Relaxed surfaces of SbLi3Ni4O8 (I4/mmm)

Miller indices refer to the conventional cell with roughly a = 5.9 Å, c = 8.4 Å. A slab's termination, or an adsorbate's site, needn't be the most stable one. Unless it was free, the lattice is the bulk crystal's, which may come from another functional.

A (001) slab (9 Li, 12 Ni, 24 O and 3 Sb atoms), relaxed in r2SCAN with the first 16 atoms held:
48
Lattice="5.8764 0 0 0 5.8843 0 0 0 24.8958" pbc="T T F"
O 2.938 0 11.434
Ni 1.469 1.471 11.435
Ni 4.407 1.471 11.435
O 0 2.942 11.435
O 2.938 2.942 11.354
Ni 1.469 4.413 11.435
Ni 4.407 4.413 11.435
O 0 0 11.515
Sb 0 0 13.542
Li 2.938 0 13.542
O 1.397 1.398 13.542
O 4.479 1.398 13.542
Li 0 2.942 13.542
Li 2.938 2.942 13.542
O 1.397 4.486 13.542
O 4.479 4.486 13.542
O 0 0 7.248
O 2.938 0 7.186
O 0 2.942 7.181
Ni 1.413 1.42 7.281
Ni 4.464 1.42 7.281
O 2.938 2.942 7.315
Ni 1.413 4.465 7.281
Ni 4.464 4.465 7.281
Li 5.876 0 9.282
O 1.538 1.542 9.343
O 4.338 1.542 9.343
Sb 2.938 2.942 9.308
O 1.538 4.342 9.343
O 4.338 4.342 9.343
Li 2.938 0 9.355
Li 0 2.942 9.364
O 0 0 15.571
O 2.938 0 15.628
Ni 1.472 1.474 15.647
Ni 4.404 1.474 15.647
O 0 2.942 15.627
Ni 1.472 4.411 15.647
Ni 4.404 4.41 15.647
O 2.938 2.942 15.707
Li 2.938 0 17.611
Li 0 2.942 17.61
O 1.554 1.556 17.746
O 4.323 1.556 17.746
Sb 2.938 2.942 17.734
O 1.554 4.328 17.746
O 4.323 4.328 17.746
Li 5.875 0 17.816

A (100) slab (12 Li, 16 Ni, 32 O and 4 Sb atoms), relaxed in r2SCAN:
64
Lattice="5.8764 0 0 0 8.4284 0 0 0 26.0486" pbc="T T F"
O 1.462 4.212 7.084
O 4.561 4.208 7.051
Ni 0.07 2.875 7.173
Ni 0.065 5.543 7.213
Sb 3.026 4.214 8.399
O 3.032 2.232 8.617
O 3.034 6.197 8.612
O 0.1 1.978 8.729
O 0.103 6.494 8.725
Li 0.1 0.017 8.769
Li 3.033 8.421 8.941
Li 0.105 4.128 9.146
O 4.386 4.218 9.938
O 1.688 4.218 9.955
Ni 4.448 6.297 10.047
Ni 1.628 2.138 10.06
Ni 4.439 2.134 10.056
Ni 1.62 6.294 10.051
O 1.508 0.007 10.161
O 4.562 0.006 10.159
Li 3.039 4.22 11.477
O 0.096 6.415 11.549
Sb 0.097 0.003 11.562
Li 3.035 0.001 11.585
O 0.096 2.021 11.551
O 3.035 2.116 11.572
O 3.035 6.318 11.564
Li 0.1 4.225 11.741
O 1.501 0.003 12.955
O 4.569 0.003 12.954
Ni 1.564 2.111 13.027
Ni 4.505 2.11 13.026
Ni 1.567 6.324 13.022
Ni 4.503 6.325 13.022
O 1.631 4.217 13.095
O 4.439 4.217 13.093
Li 3.038 0.01 14.308
O 0.097 2.104 14.484
O 3.034 2.201 14.5
Li 0.097 4.215 14.464
Sb 3.035 4.217 14.486
O 3.034 6.235 14.498
O 0.097 6.33 14.477
Li 0.101 0.005 14.572
O 1.624 4.221 15.889
O 4.446 4.221 15.888
Ni 1.51 2.083 16.001
Ni 4.558 2.08 15.998
Ni 1.501 6.348 15.993
Ni 4.566 6.352 15.988
O 1.448 0.004 16.111
O 4.627 0.004 16.093
Li 3.043 8.343 16.902
Li 0.095 4.206 17.108
O 3.041 2.28 17.324
Li 3.039 4.232 17.28
O 3.038 6.192 17.319
O 0.096 1.983 17.436
O 0.094 6.446 17.432
Sb 0.088 0 17.649
Ni 3.003 1.329 18.836
Ni 3.009 7.09 18.876
O 1.623 8.422 18.998
O 4.4 8.426 18.964

A (110) slab (9 Li, 12 Ni, 24 O and 3 Sb atoms), relaxed in r2SCAN with the first 16 atoms held:
48
Lattice="5.9202 0 0 -0.0794 5.9197 0 0 0 24.7779" pbc="T T F"
O 2.918 2.957 11.298
Li 1.458 1.478 11.4
Ni 4.418 1.478 11.4
O 5.878 2.958 11.4
Ni 1.419 4.438 11.4
Li 4.379 4.438 11.4
O 2.879 5.917 11.4
O 5.839 5.918 11.503
Sb 0 0 13.479
Ni 2.96 0 13.479
O 1.388 1.407 13.479
O 4.477 1.423 13.479
Ni -0.04 2.96 13.479
Li 2.92 2.96 13.479
O 1.363 4.496 13.479
O 4.452 4.513 13.48
O 5.835 0.068 7.229
Li 1.435 1.497 7.243
Li 4.336 4.49 7.241
Ni 4.545 1.484 7.281
O 3.07 2.813 7.347
O 0.059 3.053 7.34
Ni 1.144 4.693 7.309
O 2.732 5.778 7.355
Li 5.859 0.044 9.349
O 4.378 1.512 9.344
O 1.529 1.551 9.343
Sb 2.924 2.946 9.294
O 1.469 4.378 9.325
O 4.298 4.365 9.345
Ni 2.866 5.904 9.333
Ni -0.036 2.965 9.356
O 0.001 0 15.449
O -0.04 2.959 15.527
O 2.879 5.919 15.528
Li 1.482 1.505 15.573
Ni 4.396 1.507 15.578
Ni 1.441 4.422 15.579
Li 4.362 4.418 15.571
O 2.924 2.962 15.802
Ni 2.975 0.007 17.506
Ni -0.03 2.966 17.51
Li 0.009 0.008 17.559
O 4.405 1.509 17.611
O 1.457 4.413 17.606
O 1.493 1.511 17.703
O 4.367 4.413 17.701
Sb 2.927 2.965 17.832

A (114) slab (18 Li, 24 Ni, 48 O and 6 Sb atoms), relaxed in r2SCAN with the first 32 atoms held:
96
Lattice="8.3161 0 0 -4.1469 9.3229 0 0 0 24.7353" pbc="T T F"
O 4.158 2.821 10.899
O 0 2.894 11.042
Ni 2.079 2.857 10.971
Ni 6.237 2.857 10.971
O -2.176 7.518 10.971
Li 0.006 7.519 10.971
O 2.187 7.519 10.971
Sb 4.164 7.519 10.971
Ni -0.003 1.003 11.91
O 2.076 1.003 11.91
Ni 4.155 1.003 11.91
O 6.234 1.003 11.911
Li -2.076 5.664 11.91
Li 2.082 5.664 11.91
O 4.161 5.756 11.864
O 0.002 5.573 11.957
O 4.164 8.435 12.779
Sb 0 3.81 12.85
O 1.977 3.809 12.85
Li 4.158 3.81 12.85
O 6.339 3.81 12.85
Ni -2.073 8.471 12.85
O 0.006 8.508 12.922
Ni 2.085 8.471 12.85
O -0.002 2.047 13.744
O 4.155 1.864 13.836
Li 2.076 1.955 13.79
Li 6.234 1.955 13.79
O -2.076 6.617 13.79
Ni 0.003 6.617 13.79
O 2.082 6.617 13.79
Ni 4.161 6.617 13.79
Sb -0.005 5.438 7.034
O 0.008 0.797 7.247
O 4.135 0.897 7.337
Li 4.207 5.379 7.327
Ni 1.946 0.81 7.402
Ni 6.408 0.789 7.414
O -2.036 5.57 7.351
O 2.019 5.641 7.4
O 0.009 3.863 8.177
O -2.058 8.398 8.202
O 2.061 8.389 8.226
Ni 4.167 8.471 8.232
O 4.158 3.756 8.295
Li 2.079 3.912 8.346
Ni 0.008 8.447 8.275
Li 6.256 3.893 8.353
Li 0.013 2.048 8.815
O 0 6.539 8.886
O 6.15 1.95 9.018
O 2.164 1.964 9.029
Sb 4.158 1.955 8.996
Ni -2.049 6.546 9.031
Ni 2.06 6.551 9.07
O 4.153 6.628 9.161
O 4.154 0.206 10.007
Ni -0.001 4.746 10.02
Li 2.082 0.071 10.107
Li 6.227 0.077 10.112
O -2.064 4.717 10.097
Ni 4.168 4.723 10.075
O 2.077 4.755 10.088
O 4.164 9.286 10.113
Li -0.003 0.216 14.645
O 0 4.72 14.648
O 2.179 0.088 14.681
Sb 4.154 0.103 14.722
O 6.129 0.084 14.68
Ni -2.086 4.763 14.718
Ni 2.085 4.763 14.721
O 4.157 4.8 14.779
O 2.09 2.887 15.704
Ni 4.157 2.903 15.723
O 6.222 2.888 15.702
O 0.003 7.67 15.684
Li 2.074 7.547 15.794
O 4.159 7.472 15.829
Li -2.077 7.554 15.798
Ni 0.002 2.889 15.853
O -0.003 1.054 16.429
Ni 1.999 1.039 16.498
O 4.158 1.019 16.501
Ni 6.307 1.033 16.498
O -2.2 5.689 16.557
Li -0.006 5.677 16.559
O 2.204 5.688 16.557
Sb 4.16 5.652 16.615
O 0 3.896 17.352
Li 1.947 3.937 17.379
Li 6.367 3.932 17.377
Ni 4.133 8.707 17.414
O 4.158 3.963 17.521
Ni -0.017 8.628 17.506
O -2.079 8.756 17.54
O 2.085 8.752 17.544
